Relaxed structures: RhGe on AlP(110)

The contact is strained to fit the semiconductor's face, in one or more orientations, and the learned potential PET-MAD chose the terminations. DFT then relaxed each cell, with the semiconductor's middle held.

A periodic cell with two interfaces (Al26Ge16P21Rh22), relaxed in r2SCAN:
85
Lattice="0 5.4719 0 -7.7385 0 0 -2.7809 -2.6053 35.4833" pbc="T T T"
Al -5.804 2.736 0
Al -1.935 2.736 0
P -3.869 4.104 0
P 0 4.104 0
Al -7.738 0 1.935
Al -3.869 0 1.935
P -5.804 1.368 1.935
P -1.935 1.368 1.935
Al -5.804 2.736 3.869
Al -1.935 2.736 3.869
P -7.738 4.104 3.869
P -3.869 4.104 3.869
Al -7.734 -0.008 5.809
Al -3.889 0.002 5.828
P -1.934 1.343 5.769
P -5.823 1.369 5.807
Al -1.966 2.735 7.668
P -3.908 4.074 7.749
Al -5.833 2.707 7.765
P -7.779 4.142 7.778
P -2.034 1.272 9.498
P -5.664 1.27 9.648
Al -3.787 -0.354 9.863
Al -7.696 -0.057 9.879
Rh -7.653 2.672 9.853
Al -5.796 3.265 11.335
Al -1.909 2.839 11.353
Rh -4.042 1.508 11.557
Rh -3.699 4.275 12.17
Rh -7.954 4.429 12.177
Rh -7.571 1.668 12.367
Ge -5.716 0.08 12.843
Ge -2.027 0.5 12.868
Ge -3.586 2.568 13.969
Ge -7.418 3.196 14.234
Rh -1.91 4.269 14.743
Rh -5.745 1.528 14.858
Rh -1.347 1.515 15.042
Rh -5.209 4.263 14.981
Ge -7.404 -0.112 15.831
Ge -3.547 0.474 15.769
Ge -1.336 3.218 16.939
Ge -5.207 2.644 17.002
Rh -3.497 -1.197 17.686
Rh -7.402 1.566 17.73
Rh -6.862 -1.169 18.012
Rh -2.996 1.538 17.951
Ge -9.06 -0.103 18.701
Ge -5.157 0.489 18.732
Ge -6.816 2.612 19.879
Ge -2.952 3.212 19.871
Rh -5.154 -1.2 20.646
Rh -9.019 1.553 20.687
Rh -8.485 -1.176 20.876
Rh -4.599 1.552 20.93
Ge -6.793 0.478 21.542
Ge -2.955 -0.153 21.633
Ge -8.366 2.741 22.785
Ge -4.406 3.267 22.81
Rh -6.56 -1.101 23.402
Rh -2.763 1.545 23.44
Rh -6.124 1.667 23.609
Rh -2.346 -1.179 23.879
Al -8.332 0.556 24.254
Al -4.447 -0.004 24.581
Al -2.508 2.473 25.611
Al -6.656 2.896 25.714
P -8.685 -1.253 25.939
Rh -6.493 -0.079 25.921
Al -4.786 0.089 27.662
P -2.857 1.5 27.72
P -6.682 1.584 27.731
Al -8.614 0.172 27.812
P -4.699 -1.219 29.648
P -8.57 -1.247 29.697
Al -6.618 2.88 29.702
Al -2.783 2.873 29.67
Al -8.585 0.131 31.614
Al -4.715 0.131 31.614
P -6.65 1.499 31.614
P -2.781 1.499 31.614
P -8.585 -1.237 33.549
P -4.715 -1.237 33.549
Al -6.65 2.867 33.549
Al -2.781 2.867 33.549

A periodic cell with two interfaces (Al75Ge48P75Rh60), relaxed in r2SCAN:
258
Lattice="-7.7385 5.4719 0 -3.8692 -10.9438 0 5.4699 2.2674 43.5848" pbc="T T T"
Al -5.804 -8.208 0
P -7.738 -6.84 0
P -3.869 -6.84 0
Al -9.673 -2.736 0
Al -5.804 -2.736 0
Al -1.935 -2.736 0
P -7.738 -1.368 0
P -3.869 -1.368 0
Al -5.804 2.736 0
P -7.738 4.104 0
Al -7.738 -5.472 1.935
Al -3.869 -5.472 1.935
P -9.673 -4.104 1.935
P -5.804 -4.104 1.935
P -1.935 -4.104 1.935
Al -7.738 0 1.935
Al -3.869 0 1.935
Al 0 0 1.935
P -5.804 1.368 1.935
P -1.935 1.368 1.935
Al -5.804 -8.208 3.869
P -7.738 -6.84 3.869
P -3.869 -6.84 3.869
Al -9.673 -2.736 3.869
Al -5.804 -2.736 3.869
Al -1.935 -2.736 3.869
P -7.738 -1.368 3.869
P -3.869 -1.368 3.869
Al -5.804 2.736 3.869
P -7.738 4.104 3.869
Al -7.743 -5.47 5.794
Al -3.875 -5.474 5.799
P -9.673 -4.094 5.825
P -5.805 -4.101 5.807
P -1.934 -4.106 5.805
Al -7.743 -0.01 5.819
Al -3.865 -0.006 5.813
Al 0.002 0.006 5.798
P -5.808 1.357 5.8
P -1.939 1.37 5.823
P -7.758 -6.857 7.705
P -3.892 -6.871 7.707
Al -5.794 -2.728 7.744
Al -1.912 -2.732 7.739
P 0.011 -1.342 7.736
Al -5.823 2.721 7.735
Al -5.829 -8.229 7.79
Al -9.674 -2.739 7.79
P -7.74 -1.38 7.765
P -3.85 -1.371 7.754
Al -3.892 -5.464 9.588
Al -7.747 -5.439 9.587
P -1.941 -4.179 9.624
Al 0.016 0.077 9.647
P -5.817 1.29 9.64
P -5.82 -4.101 9.667
Al -7.75 -0.07 9.745
Al -3.872 -0.026 9.71
P -9.646 -4.051 9.78
P -1.949 1.367 9.781
P -0.045 -1.493 11.362
P -3.858 4.079 11.432
P -3.793 -6.841 11.476
Al -2.01 -2.768 11.482
Al -5.794 2.727 11.482
P -3.942 -1.431 11.603
Al -5.884 -2.786 11.651
Al -1.869 2.821 11.688
P -7.736 -1.301 11.812
Al -1.922 -8.266 11.868
Al -7.729 -6.028 13.599
Al -3.844 -6.024 13.639
P -6.146 -4.169 13.644
Al -0.4 -1.332 13.636
P -1.965 -3.377 13.801
P -5.712 2.158 13.788
Al -7.224 -0.08 13.912
P -2.238 -9.468 14.006
Al -4.166 -1.208 13.972
P -1.539 2.67 14.15
Rh -4.085 -3.82 14.821
Rh -6.377 -2.167 14.838
Rh -1.744 -5.407 14.862
Rh -0.489 0.749 14.85
Rh -3.698 2.769 14.912
Rh -5.982 4.432 14.892
Rh 0.103 -3.327 15.152
Rh -3.289 -7.755 15.347
Rh -5.754 -6.106 15.288
Rh -8.071 -4.349 15.37
Rh -2.241 -1.643 15.404
Rh -5.236 0.476 15.378
Ge -8.593 -1.95 16.084
Ge -2.787 0.72 16.103
Ge -3.501 -5.571 16.532
Ge -5.902 -3.819 16.549
Ge -0.133 -1.028 16.527
Ge -5.478 2.683 16.593
Ge -0.833 -4.72 17.133
Ge -6.06 -1.065 17.128
Ge -3.393 -2.855 17.238
Ge -0.209 1.689 17.214
Ge -2.82 3.471 17.198
Ge -5.33 5.396 17.228
Rh -3.773 -0.544 18.05
Rh -1.802 -8.733 18.069
Rh -4.412 -6.984 18.215
Rh -6.951 -5.185 18.196
Rh -1.124 -2.453 18.185
Rh -6.351 1.211 18.218
Rh -7.941 -1.033 18.71
Rh -2.132 1.692 18.711
Rh -2.749 -4.718 18.768
Rh -5.378 -2.85 18.766
Rh 0.458 -0.127 18.789
Rh -4.737 3.53 18.808
Ge -2.456 -7.015 19.748
Ge -7.667 -3.331 19.722
Ge -1.855 -0.601 19.699
Ge -4.388 1.203 19.736
Ge -5.043 -5.178 19.774
Ge 0.742 -2.456 19.792
Ge -1.781 -3.287 20.526
Ge -4.368 -1.45 20.486
Ge -6.959 0.343 20.516
Ge 1.429 1.284 20.508
Ge -1.154 3.069 20.517
Ge -3.713 4.93 20.542
Rh -1.499 -5.596 21.503
Rh -4.059 -3.77 21.488
Rh -6.642 -1.948 21.489
Rh 1.743 -1.04 21.492
Rh -0.854 0.78 21.501
Rh -3.422 2.609 21.506
Rh -3.105 -7.888 22.095
Rh -5.665 -6.066 22.107
Rh -8.271 -4.206 22.068
Rh 0.124 -3.328 22.115
Rh -2.466 -1.478 22.063
Rh -5.021 0.32 22.082
Ge -5.98 -3.737 23.043
Ge -0.813 -7.371 23.075
Ge -3.411 -5.593 23.079
Ge -0.18 -1.008 23.054
Ge -2.748 0.834 23.091
Ge -5.347 2.614 23.076
Ge -3.434 -2.885 23.799
Ge 2.353 -0.167 23.783
Ge -0.848 -4.741 23.863
Ge -6.044 -1.048 23.851
Ge -0.24 1.674 23.881
Ge -2.779 3.48 23.864
Rh -1.791 -8.79 24.797
Rh -7.01 -5.124 24.776
Rh -1.151 -2.428 24.814
Rh -3.755 -0.572 24.816
Rh -4.383 -6.978 24.883
Rh -6.322 1.244 24.879
Rh -2.815 -4.691 25.372
Rh -5.346 -2.898 25.384
Rh 0.488 -0.169 25.397
Rh -4.745 3.495 25.369
Rh -0.167 -6.463 25.519
Rh -2.156 1.734 25.536
Ge -2.453 -6.966 26.366
Ge -5.085 -5.189 26.383
Ge -7.587 -3.27 26.37
Ge 0.775 -2.44 26.446
Ge -1.779 -0.573 26.352
Ge -4.442 1.217 26.456
Ge -4.289 -1.538 27.033
Ge -3.867 4.962 26.996
Ge -1.889 -3.288 27.053
Ge 1.477 1.255 27.058
Ge 0.763 -5.138 27.502
Ge -1.165 3.014 27.466
Rh -1.674 -5.47 28.237
Rh -6.454 -2.066 28.222
Rh -0.634 0.648 28.182
Rh -3.615 2.753 28.21
Rh -4.137 -3.823 28.299
Rh 1.717 -1.041 28.433
Rh -0.131 -3.12 28.718
Rh -4.758 0.115 28.748
Rh 3.369 1.244 28.695
Rh 1.126 3.035 28.733
Rh -2.084 5.052 28.669
Rh -2.471 -1.535 28.763
P -3.796 -5.991 29.434
P -0.623 -7.183 29.58
Al -2.553 1.074 29.623
Al -5.611 2.2 29.667
P -0.35 -1.091 29.783
P -4.098 4.435 29.797
Al -2.228 -3.74 29.946
P -4.533 -1.889 29.939
Al 1.21 0.953 29.948
Al -6.114 -3.751 29.988
Al -0.309 -5.985 31.717
P 1.616 -4.492 31.771
Al -4.125 -5.844 31.897
Al -4.273 -0.507 31.934
P -2.329 0.845 31.988
P -2.181 -4.561 32.108
Al -0.394 -0.488 32.103
Al -4.181 5.007 32.102
P -6.114 -4.585 32.153
P 1.568 0.788 32.222
P -0.297 -7.245 33.804
Al 1.6 -3.265 33.84
P -0.338 3.645 33.804
P -4.21 -1.824 33.918
Al -2.262 2.253 33.878
Al 1.627 2.355 33.939
P -4.207 3.569 33.944
Al -6.136 -3.161 34
Al -2.281 -3.187 33.997
P -0.329 -1.902 33.959
Al -0.328 -5.937 35.796
P 1.606 -4.577 35.819
Al -4.187 -0.453 35.842
Al -0.304 -0.458 35.847
P -2.242 0.903 35.831
P 1.619 0.932 35.848
Al -0.351 4.99 35.796
P -2.284 -4.597 35.876
Al 3.523 -0.477 35.851
P -2.281 6.361 35.879
P -0.329 -7.296 37.759
Al -6.138 -3.2 37.792
Al -2.27 -3.204 37.788
Al 1.6 -3.212 37.767
P -4.2 -1.831 37.777
P -0.329 -1.836 37.779
Al -2.259 2.264 37.773
Al 1.607 2.276 37.788
P -4.203 3.627 37.785
P -0.334 3.64 37.76
Al -0.334 -5.941 39.716
P -2.269 -4.573 39.716
P 1.601 -4.573 39.716
Al -4.203 -0.469 39.716
Al -0.334 -0.469 39.716
Al 3.535 -0.469 39.716
P -2.269 0.899 39.716
P 1.601 0.899 39.716
Al -0.334 5.003 39.716
P -2.269 6.371 39.716
P -0.334 -7.308 41.65
Al -6.138 -3.205 41.65
Al -2.269 -3.205 41.65
Al 1.601 -3.205 41.65
P -4.203 -1.837 41.65
P -0.334 -1.837 41.65
P 3.535 -1.837 41.65
Al -2.269 2.267 41.65
Al 1.601 2.267 41.65
P -0.334 3.635 41.65

A periodic cell with two interfaces (Al65Ge40P65Rh53), relaxed in r2SCAN:
223
Lattice="-7.7385 5.4719 0 -3.8692 -10.9438 0 -2.4 -3.7903 37.9938" pbc="T T T"
Al -5.804 -8.208 0
P -7.738 -6.84 0
P -3.869 -6.84 0
Al -9.673 -2.736 0
Al -5.804 -2.736 0
Al -1.935 -2.736 0
P -7.738 -1.368 0
P -3.869 -1.368 0
Al -5.804 2.736 0
P -7.738 4.104 0
P -5.804 -9.576 1.935
Al -11.608 -5.472 1.935
Al -7.738 -5.472 1.935
Al -3.869 -5.472 1.935
P -9.673 -4.104 1.935
P -5.804 -4.104 1.935
P -1.935 -4.104 1.935
Al -7.738 0 1.935
Al -3.869 0 1.935
P -5.804 1.368 1.935
Al -5.804 -8.208 3.869
P -7.738 -6.84 3.869
P -3.869 -6.84 3.869
Al -9.673 -2.736 3.869
Al -5.804 -2.736 3.869
Al -1.935 -2.736 3.869
P -7.738 -1.368 3.869
P -3.869 -1.368 3.869
Al -5.804 2.736 3.869
P -7.738 4.104 3.869
P -5.784 -9.539 5.832
Al -11.602 -5.461 5.804
Al -7.766 -5.487 5.816
Al -3.869 -5.493 5.832
P -5.826 -4.141 5.76
P -1.948 -4.108 5.814
Al -7.76 0.007 5.794
Al -3.847 0.039 5.758
P -5.806 1.361 5.798
P -9.676 -4.079 5.868
Al -5.849 -2.677 7.6
P -3.879 -1.426 7.581
P -7.786 -1.323 7.749
Al -5.807 2.715 7.743
P -7.729 4.065 7.694
Al -5.789 -8.199 7.813
P -7.741 -6.865 7.765
P -3.852 -6.826 7.826
Al -1.94 -2.752 7.767
Al -9.679 -2.745 7.874
P -5.793 -4.025 9.483
Al -3.955 -0.091 9.462
P -5.826 -9.77 9.595
Al -7.711 -5.406 9.621
Al -11.579 -5.66 9.7
Al -3.858 -5.35 9.695
Al -7.844 0.095 9.667
P -5.815 1.345 9.671
P -9.71 -4.122 9.871
P -1.963 -3.881 9.859
P -8.195 -1.46 11.479
P -11.198 -6.994 11.645
Al -5.734 -3.02 11.59
P -3.866 -1.166 11.555
Rh -1.78 -2.194 11.656
Al -6.121 -9.763 11.936
P -4.123 -6.232 11.925
P -7.584 -5.957 11.929
Al -5.422 2.033 11.94
Rh -8.363 -3.757 12.005
Al -10.747 -3.751 12.344
Al -2.364 -4.338 12.616
Rh -9.361 -6.708 13.127
Rh -5.77 -5.08 13.136
Rh -9.83 -1.273 13.052
Rh -4.359 -11.039 13.235
Rh -4.336 0.313 13.247
Rh -4.911 -7.912 13.286
Rh -6.895 -1.575 13.326
Rh -7.572 2.08 13.311
Rh -4.082 -2.61 13.369
Ge -1.706 -2.117 14.31
Ge -6.993 -6.803 14.386
Ge -7.737 -3.538 14.434
Ge -6.196 -9.888 14.483
Ge -8.274 0.075 14.495
Ge -9.615 -8.819 14.86
Ge -10.488 -5.523 15.088
Ge -4.264 -4.442 15.079
Ge -3.356 -7.785 15.183
Ge -5.123 -1.186 15.151
Rh -5.031 -11.395 16.127
Rh -5.751 -8.116 16.13
Rh -8.682 -6.928 16.121
Rh -6.515 -4.922 16.085
Rh -10.147 -0.288 16.071
Rh -8.143 1.919 16.117
Rh -7.974 -10.129 16.15
Rh -9.358 -3.729 16.207
Rh -3.279 -2.483 16.191
Rh -7.321 -1.597 16.157
Ge -3.967 -9.468 17.244
Ge -4.675 -6.19 17.199
Ge -6.399 0.455 17.223
Ge -10.936 -7.206 17.26
Ge -5.529 -2.95 17.252
Ge -7.489 -8.342 17.88
Ge -8.152 -5.104 17.924
Ge -2.027 -3.956 17.877
Ge -9.012 -1.814 17.92
Ge -2.892 -0.678 17.924
Rh -5.87 -4.803 18.947
Rh -6.71 -1.444 18.944
Rh -8.536 -10.235 19.03
Rh -5.2 -8.026 18.952
Rh -9.271 -6.966 19.018
Rh -3.023 -5.911 18.963
Rh -12.213 -5.791 18.959
Rh -9.995 -3.8 18.984
Rh -3.83 -2.672 19.024
Rh -7.489 1.904 19.015
Ge -7.004 -6.676 20.023
Ge -8.469 -0.075 20.041
Ge -6.23 -9.953 20.136
Ge -7.662 -3.403 20.065
Ge -1.567 -2.295 20.075
Ge -3.496 -7.798 20.632
Ge -10.567 -5.529 20.72
Ge -4.117 -4.501 20.75
Ge -5.043 -1.154 20.683
Ge -9.576 -8.804 20.801
Rh -5.028 -11.498 21.828
Rh -5.89 -8.033 21.817
Rh -8.744 -6.671 21.823
Rh -6.385 -4.966 21.773
Rh -9.442 -3.592 21.789
Rh -7.274 -1.502 21.797
Rh -10.081 -0.567 21.826
Rh -3.286 -2.424 21.864
Rh -7.969 1.73 21.917
Rh -7.808 -10.327 21.993
Ge -4.107 -9.48 22.794
Ge -5.553 -2.92 22.779
Ge -4.602 -6.267 22.875
Ge -10.938 -7.226 22.985
Ge -6.238 0.39 23.017
Ge -2.198 -4.026 23.286
Ge -7.781 -8.249 23.41
Ge -8.097 -4.81 23.406
Ge -8.829 -1.923 23.648
Ge -6.543 -11.922 23.78
Rh -5.819 -8.901 24.717
Rh -9.22 -6.58 24.692
Rh -6.191 -5.946 24.746
Rh -2.959 -5.891 24.682
Rh -11.854 -5.603 24.743
Rh -4.149 -3.189 24.748
Rh -10.719 -3.117 24.729
Rh -6.483 -1.358 24.795
Rh -8.26 -10.261 24.86
Rh -8.21 0.893 25.028
Rh -8.124 -3.709 25.498
Al -11.013 -7.886 25.767
Rh -5.694 -12.968 25.942
P -5.917 -4.023 25.941
Al -7.562 -7.646 26.073
Al -4.552 -7.26 26.105
P -10.112 -4.874 26.068
P -6.121 -10.617 26.24
P -2.512 -4.255 26.195
Al -8.727 -1.276 26.174
P -6.271 0.502 26.247
Al -4.329 -1.358 26.331
P -12.018 -7.865 28.184
P -8.109 -8.079 28.34
Al -10.174 -3.865 28.276
Al -6.254 -3.597 28.268
P -8.329 -2.356 28.274
Al -6.192 -9.465 28.386
Al -10.125 -9.347 28.378
P -4.363 -7.967 28.356
Al -2.437 -3.619 28.435
P -4.365 -2.233 28.515
P -6.277 -5.116 30.134
Al -12.018 -6.573 30.199
Al -8.148 -6.56 30.181
Al -4.357 -6.509 30.217
P -10.096 -5.208 30.222
P -10.187 -10.63 30.335
Al -8.258 -1.042 30.266
P -10.17 0.337 30.254
Al -8.217 -11.911 30.427
P -6.209 -10.697 30.363
Al -10.142 -9.228 32.223
Al -6.236 -9.24 32.213
P -12.073 -7.891 32.18
P -8.183 -7.883 32.166
P -4.316 -7.87 32.171
Al -10.137 -3.811 32.163
Al -6.287 -3.814 32.153
Al -2.398 -3.79 32.2
P -4.35 -2.454 32.24
P -8.214 -2.433 32.182
Al -8.204 -11.998 34.125
P -10.138 -10.63 34.125
P -6.269 -10.63 34.125
Al -12.073 -6.526 34.125
Al -8.204 -6.526 34.125
Al -4.335 -6.526 34.125
P -10.138 -5.158 34.125
P -6.269 -5.158 34.125
Al -8.204 -1.054 34.125
P -10.138 0.314 34.125
Al -10.138 -9.262 36.059
Al -6.269 -9.262 36.059
P -12.073 -7.894 36.059
P -8.204 -7.894 36.059
P -4.335 -7.894 36.059
Al -10.138 -3.79 36.059
Al -6.269 -3.79 36.059
Al -2.4 -3.79 36.059
P -8.204 -2.422 36.059
P -4.335 -2.422 36.059

A periodic cell with two interfaces (Al40Ge30P39Rh38), relaxed in r2SCAN:
147
Lattice="3.8692 5.4719 0 -7.7385 5.4719 0 3.6975 -0.8972 40.9451" pbc="T T T"
Al -1.935 2.736 0
Al 1.935 2.736 0
P -3.869 4.104 0
P 0 4.104 0
Al -1.935 8.208 0
P -3.869 9.576 0
Al -3.869 5.472 1.935
Al 0 5.472 1.935
Al 3.869 5.472 1.935
P -5.804 6.84 1.935
P -1.935 6.84 1.935
P 1.935 6.84 1.935
Al -1.935 2.736 3.869
Al 1.935 2.736 3.869
P -3.869 4.104 3.869
P 0 4.104 3.869
Al -1.935 8.208 3.869
P -3.869 9.576 3.869
Al -3.893 5.452 5.792
Al 0.011 5.515 5.764
Al 3.843 5.455 5.81
P -5.825 6.805 5.79
P -1.956 6.822 5.811
P 1.942 6.883 5.89
P 0.043 4.112 7.643
Al 1.892 2.675 7.725
P -3.954 4.076 7.72
P -3.915 9.49 7.705
Al -1.929 2.855 7.831
Al -1.988 8.132 7.787
Al -4.075 5.449 9.628
Al 0.069 5.367 9.603
P -1.936 6.61 9.647
P 1.71 1.353 9.682
Al 3.833 5.223 9.705
P -1.807 2.261 10.208
P -3.43 3.529 11.069
Rh 1.907 5.693 11.13
Rh 0.104 2.062 11.684
P 3.939 4.182 11.784
Rh -2.957 5.674 11.786
Al -1.386 7.588 11.774
P 0.249 4.283 11.884
Al -5.104 7.012 11.998
Al 1.987 7.284 13.194
Rh 1.193 -0.073 13.346
Rh -3.816 3.495 13.33
Rh 2.066 4.013 13.286
Rh -3.23 8.036 13.303
Rh -0.248 5.906 13.357
Ge 0.735 2.111 14.299
Ge -4.289 5.84 14.285
Ge -1.776 4.223 14.421
Ge -1.222 7.678 14.978
Ge 4.008 4.042 15.185
Ge 1.421 5.729 15.191
Rh -1.087 2.336 15.992
Rh 1.541 0.44 16.149
Rh 1.785 3.517 16.12
Rh -3.65 4.124 16.14
Rh -3.376 7.235 16.14
Rh -0.818 5.516 16.195
Ge 0.569 7.404 17.226
Ge -1.98 9.176 17.247
Ge 3.204 5.592 17.265
Ge 2.526 1.883 17.898
Ge -0.059 3.722 17.86
Ge -2.664 5.553 17.905
Rh -1.436 1.811 18.93
Rh 1.17 -0.029 18.985
Rh 2.155 4.115 18.956
Rh -0.426 5.943 18.977
Rh -3.01 7.771 18.983
Rh -0.135 9.098 18.98
Ge 0.784 2.187 20.061
Ge -1.787 4.026 20.06
Ge -4.367 5.839 20.085
Ge 4.004 4.012 20.729
Ge 1.431 5.842 20.7
Ge -1.14 7.661 20.717
Rh 1.511 0.472 21.793
Rh -1.09 2.292 21.771
Rh 1.775 3.631 21.805
Rh -3.646 4.117 21.795
Rh -0.776 5.444 21.806
Rh -3.342 7.264 21.811
Ge 3.156 5.551 22.888
Ge 0.569 7.37 22.91
Ge -1.985 9.173 22.895
Ge -0.105 3.712 23.542
Ge 2.544 1.924 23.557
Ge -2.649 5.541 23.572
Rh 2.069 4.164 24.647
Rh 5.089 5.45 24.593
Rh 2.438 7.276 24.601
Rh -0.131 9.088 24.607
Rh -0.422 5.933 24.66
Rh -2.985 7.733 24.654
Ge -1.78 4.054 25.72
Ge 0.789 2.086 25.759
Ge -4.423 5.781 25.879
Ge 3.918 4.056 26.216
Ge 1.61 5.915 26.492
Ge -1.1 7.602 26.454
Rh -1.041 2.432 27.433
Rh -3.558 4.048 27.42
Rh 4.196 1.936 27.548
Rh -0.52 5.332 27.534
Rh 1.691 3.451 27.614
Al 5.739 3.962 28.219
Rh 3.782 5.391 28.227
Al 1.905 1.259 28.802
Al 1.146 6.874 28.962
P -0.16 3.69 29.065
P 3.433 3.372 29.213
Al -1.768 6.724 29.165
P -0.259 8.679 29.598
P 1.777 0.572 31.184
Al 3.708 4.643 31.236
P 1.729 5.952 31.164
Al -0.165 4.54 31.321
Al -4.075 4.63 31.425
P -2.105 5.902 31.351
Al 1.742 7.289 33.143
Al 1.796 1.868 33.169
P -0.175 3.16 33.217
P 3.714 3.255 33.179
Al -2.11 7.336 33.22
P -0.174 8.673 33.282
P 1.771 0.492 35.122
Al -0.175 4.57 35.13
Al 3.703 4.589 35.133
P -2.106 5.949 35.147
P 1.758 5.945 35.118
Al -4.041 4.591 35.172
Al 1.763 1.839 37.076
P -0.172 3.207 37.076
P 3.697 3.207 37.076
Al -2.106 7.311 37.076
Al 1.763 7.311 37.076
P -0.172 8.679 37.076
P 1.763 0.471 39.01
Al -4.041 4.575 39.01
Al -0.172 4.575 39.01
Al 3.697 4.575 39.01
P -2.106 5.943 39.01
P 1.763 5.943 39.01
